Relaxed structures: P63/mmc BN(0001) on Fm-3m Mg2Sn(110)

12 cells of BN(0001) on 2 of Mg2Sn(110), with [11-20] along [1-10]; the film is strained by +3.6% and −4.8% in the plane and +0.3% along its normal. The learned potential PET-MAD placed the film on the substrate, for up to three pairs of terminations. DFT then relaxed up to 6 Å on each side of the interface, with the rest of the substrate held and the rest of the film rigid, and the same atoms of each slab alone.

The interface (72 B, 40 Mg, 72 N and 20 Sn atoms), relaxed in r2SCAN+rVV10:
204
Lattice="4.7641 0 0 0 13.4749 0 0 0 56" pbc="T T F"
Sn 2.385 3.37 6.828
Sn 2.385 10.107 6.828
Mg 0.003 1.825 7.112
Mg 0.003 4.908 7.114
Mg 0.003 8.563 7.112
Mg 0.003 11.646 7.114
Sn 4.763 0 9.323
Mg 2.383 1.732 9.296
Mg 2.385 5.004 9.293
Sn 4.763 6.738 9.323
Mg 2.383 8.47 9.296
Mg 2.385 11.741 9.293
Mg 0 1.684 11.719
Sn 2.382 3.369 11.719
Mg 0 5.053 11.719
Mg 0 8.422 11.719
Sn 2.382 10.106 11.719
Mg 0 11.79 11.719
Sn 0 0 14.101
Mg 2.382 1.684 14.101
Mg 2.382 5.053 14.101
Sn 0 6.737 14.101
Mg 2.382 8.422 14.101
Mg 2.382 11.79 14.101
Mg 0 1.684 16.483
Sn 2.382 3.369 16.483
Mg 0 5.053 16.483
Mg 0 8.422 16.483
Sn 2.382 10.106 16.483
Mg 0 11.79 16.483
Sn 0 0 18.865
Mg 2.382 1.684 18.865
Mg 2.382 5.053 18.865
Sn 0 6.737 18.865
Mg 2.382 8.422 18.865
Mg 2.382 11.79 18.865
Mg 0 1.684 21.247
Sn 2.382 3.369 21.247
Mg 0 5.053 21.247
Mg 0 8.422 21.247
Sn 2.382 10.106 21.247
Mg 0 11.79 21.247
Sn 0 0 23.629
Mg 2.382 1.684 23.629
Mg 2.382 5.053 23.629
Sn 0 6.737 23.629
Mg 2.382 8.422 23.629
Mg 2.382 11.79 23.629
Mg 0.001 1.634 26.085
Sn 2.383 3.373 26.084
Mg 0.001 5.11 26.089
Mg 0.001 8.369 26.085
Sn 2.383 10.106 26.078
Mg 0.001 11.846 26.081
Mg 2.384 1.553 28.328
Mg 2.385 5.198 28.336
Mg 2.385 8.284 28.324
Mg 2.384 11.946 28.301
Sn 0.002 0.005 28.589
Sn 0.003 6.742 28.595
N 2.351 2.404 32.538
N 2.352 11.388 32.548
N 1.161 0.159 32.575
N 3.543 0.159 32.573
B 1.159 1.631 32.562
B 3.544 1.632 32.561
N 4.733 2.405 32.57
B 2.351 3.879 32.55
B 4.734 3.879 32.559
N 1.161 4.651 32.553
N 3.543 4.651 32.552
B 1.159 6.126 32.561
B 3.543 6.125 32.561
N 2.352 6.896 32.55
N 4.733 6.897 32.589
B 2.352 8.369 32.56
B 4.733 8.369 32.57
N 1.161 9.142 32.563
N 3.542 9.142 32.562
B 1.16 10.616 32.568
B 3.544 10.616 32.567
N 4.734 11.388 32.582
B 2.352 12.864 32.564
B 4.734 12.862 32.573
B 1.153 0.103 35.873
B 3.535 0.103 35.873
N 1.153 1.577 35.873
N 3.535 1.577 35.873
B 2.344 2.348 35.873
B 4.726 2.349 35.873
N 2.344 3.822 35.872
N 4.726 3.823 35.874
B 1.153 4.595 35.874
B 3.535 4.595 35.874
N 1.153 6.068 35.874
N 3.535 6.068 35.873
B 2.344 6.84 35.873
B 4.726 6.84 35.872
N 2.344 8.314 35.871
N 4.726 8.314 35.873
B 1.153 9.086 35.872
B 3.535 9.086 35.872
N 1.153 10.56 35.871
N 3.535 10.56 35.87
B 2.344 11.332 35.872
B 4.726 11.332 35.871
N 2.344 12.806 35.872
N 4.726 12.806 35.874
N 1.149 0.217 39.143
N 3.531 0.217 39.143
B 1.149 1.691 39.143
B 3.531 1.691 39.143
N 2.34 2.463 39.143
N 4.722 2.463 39.143
B 2.34 3.937 39.143
B 4.722 3.937 39.143
N 1.149 4.709 39.143
N 3.531 4.709 39.143
B 1.149 6.183 39.143
B 3.531 6.183 39.143
N 2.34 6.955 39.143
N 4.722 6.955 39.143
B 2.34 8.428 39.143
B 4.722 8.428 39.143
N 1.149 9.201 39.143
N 3.531 9.201 39.143
B 1.149 10.674 39.143
B 3.531 10.674 39.143
N 2.34 11.447 39.143
N 4.722 11.447 39.143
B 2.34 12.92 39.143
B 4.722 12.92 39.143
B 1.148 0.21 42.39
B 3.53 0.21 42.39
N 1.148 1.684 42.391
N 3.53 1.684 42.391
B 2.339 2.456 42.39
B 4.721 2.456 42.39
N 2.339 3.93 42.391
N 4.721 3.93 42.391
B 1.148 4.702 42.39
B 3.53 4.702 42.39
N 1.148 6.176 42.391
N 3.53 6.176 42.391
B 2.339 6.948 42.39
B 4.721 6.948 42.39
N 2.339 8.421 42.391
N 4.721 8.421 42.391
B 1.148 9.194 42.39
B 3.53 9.194 42.39
N 1.148 10.667 42.391
N 3.53 10.667 42.391
B 2.339 11.44 42.39
B 4.721 11.44 42.39
N 2.339 12.913 42.391
N 4.721 12.913 42.391
N 1.147 0.238 45.722
N 3.529 0.238 45.722
B 1.148 1.711 45.721
B 3.53 1.711 45.721
N 2.338 2.484 45.722
N 4.721 2.484 45.722
B 2.339 3.957 45.721
B 4.721 3.957 45.721
N 1.147 4.729 45.722
N 3.529 4.729 45.722
B 1.148 6.202 45.721
B 3.53 6.202 45.721
N 2.338 6.975 45.722
N 4.721 6.975 45.722
B 2.339 8.448 45.721
B 4.721 8.448 45.721
N 1.147 9.221 45.722
N 3.529 9.221 45.722
B 1.148 10.694 45.721
B 3.53 10.694 45.721
N 2.338 11.467 45.722
N 4.721 11.467 45.722
B 2.339 12.94 45.721
B 4.721 12.94 45.721
B 1.156 0.169 49.066
B 3.538 0.169 49.066
N 1.156 1.643 49.066
N 3.538 1.643 49.066
B 2.347 2.415 49.066
B 4.729 2.415 49.066
N 2.347 3.889 49.066
N 4.729 3.889 49.066
B 1.156 4.66 49.066
B 3.538 4.66 49.066
N 1.156 6.135 49.066
N 3.538 6.135 49.066
B 2.347 6.906 49.066
B 4.729 6.906 49.066
N 2.347 8.381 49.066
N 4.729 8.381 49.066
B 1.156 9.152 49.066
B 3.538 9.152 49.066
N 1.156 10.626 49.066
N 3.538 10.626 49.066
B 2.347 11.398 49.066
B 4.729 11.398 49.066
N 2.347 12.872 49.066
N 4.729 12.872 49.066

The strained slab of P63/mmc BN(0001) alone (72 B and 72 N atoms), relaxed in r2SCAN+rVV10:
144
Lattice="4.7641 0 0 0 13.4749 0 0 0 30.24" pbc="T T F"
N 1.136 0.222 6.825
N 3.517 0.222 6.824
B 1.137 1.696 6.824
B 3.518 1.696 6.824
N 2.327 2.468 6.825
N 4.709 2.468 6.824
B 2.328 3.942 6.824
B 4.709 3.942 6.824
N 1.136 4.713 6.824
N 3.518 4.714 6.825
B 1.136 6.188 6.824
B 3.518 6.188 6.824
N 2.326 6.96 6.825
N 4.708 6.959 6.825
B 2.327 8.434 6.824
B 4.709 8.433 6.824
N 1.136 9.205 6.824
N 3.518 9.205 6.824
B 1.136 10.679 6.823
B 3.519 10.679 6.824
N 2.327 11.451 6.825
N 4.709 11.451 6.825
B 2.327 12.925 6.824
B 4.709 12.925 6.824
B 1.132 0.139 10.158
B 3.514 0.14 10.157
N 1.132 1.613 10.155
N 3.515 1.614 10.155
B 2.323 2.385 10.156
B 4.706 2.385 10.156
N 2.324 3.859 10.156
N 4.706 3.859 10.156
B 1.133 4.631 10.156
B 3.515 4.631 10.156
N 1.131 6.105 10.156
N 3.513 6.105 10.156
B 2.322 6.877 10.157
B 4.705 6.877 10.157
N 2.323 8.351 10.156
N 4.706 8.35 10.156
B 1.132 9.123 10.157
B 3.515 9.123 10.157
N 1.132 10.597 10.156
N 3.514 10.596 10.156
B 2.323 11.369 10.157
B 4.705 11.369 10.157
N 2.323 12.842 10.156
N 4.705 12.843 10.156
N 1.119 0.171 13.494
N 3.502 0.171 13.494
B 1.12 1.644 13.494
B 3.502 1.644 13.494
N 2.311 2.416 13.494
N 4.692 2.416 13.494
B 2.311 3.89 13.494
B 4.693 3.89 13.494
N 1.119 4.662 13.494
N 3.502 4.662 13.494
B 1.12 6.136 13.494
B 3.502 6.136 13.494
N 2.311 6.908 13.494
N 4.692 6.908 13.494
B 2.311 8.382 13.494
B 4.693 8.382 13.494
N 1.119 9.154 13.494
N 3.502 9.154 13.494
B 1.12 10.627 13.494
B 3.502 10.627 13.494
N 2.311 11.399 13.494
N 4.692 11.399 13.494
B 2.311 12.873 13.494
B 4.693 12.873 13.494
B 1.118 0.163 16.741
B 3.5 0.163 16.741
N 1.118 1.637 16.741
N 3.5 1.637 16.741
B 2.309 2.409 16.741
B 4.691 2.409 16.741
N 2.309 3.883 16.741
N 4.691 3.883 16.741
B 1.118 4.655 16.741
B 3.5 4.655 16.741
N 1.118 6.129 16.741
N 3.5 6.129 16.741
B 2.309 6.901 16.741
B 4.691 6.901 16.741
N 2.309 8.374 16.741
N 4.691 8.374 16.741
B 1.118 9.147 16.741
B 3.5 9.147 16.741
N 1.118 10.62 16.741
N 3.5 10.62 16.741
B 2.309 11.393 16.741
B 4.691 11.393 16.741
N 2.309 12.866 16.741
N 4.691 12.866 16.741
N 1.118 0.191 20.073
N 3.5 0.191 20.073
B 1.119 1.664 20.071
B 3.501 1.664 20.071
N 2.309 2.437 20.073
N 4.691 2.437 20.073
B 2.31 3.91 20.071
B 4.692 3.91 20.071
N 1.118 4.683 20.073
N 3.5 4.683 20.073
B 1.119 6.155 20.071
B 3.501 6.155 20.071
N 2.309 6.928 20.073
N 4.691 6.928 20.073
B 2.31 8.401 20.071
B 4.692 8.401 20.071
N 1.118 9.174 20.073
N 3.5 9.174 20.073
B 1.119 10.647 20.071
B 3.501 10.647 20.071
N 2.309 11.42 20.073
N 4.691 11.42 20.073
B 2.31 12.893 20.071
B 4.692 12.893 20.071
B 1.127 0.122 23.417
B 3.509 0.122 23.417
N 1.127 1.596 23.417
N 3.509 1.596 23.417
B 2.318 2.368 23.417
B 4.7 2.368 23.417
N 2.318 3.842 23.417
N 4.7 3.842 23.417
B 1.127 4.613 23.417
B 3.509 4.613 23.417
N 1.127 6.088 23.417
N 3.509 6.088 23.417
B 2.318 6.859 23.417
B 4.7 6.859 23.417
N 2.318 8.334 23.417
N 4.7 8.334 23.417
B 1.127 9.105 23.417
B 3.509 9.105 23.417
N 1.127 10.579 23.417
N 3.509 10.579 23.417
B 2.318 11.351 23.417
B 4.7 11.351 23.417
N 2.318 12.825 23.417
N 4.7 12.825 23.417
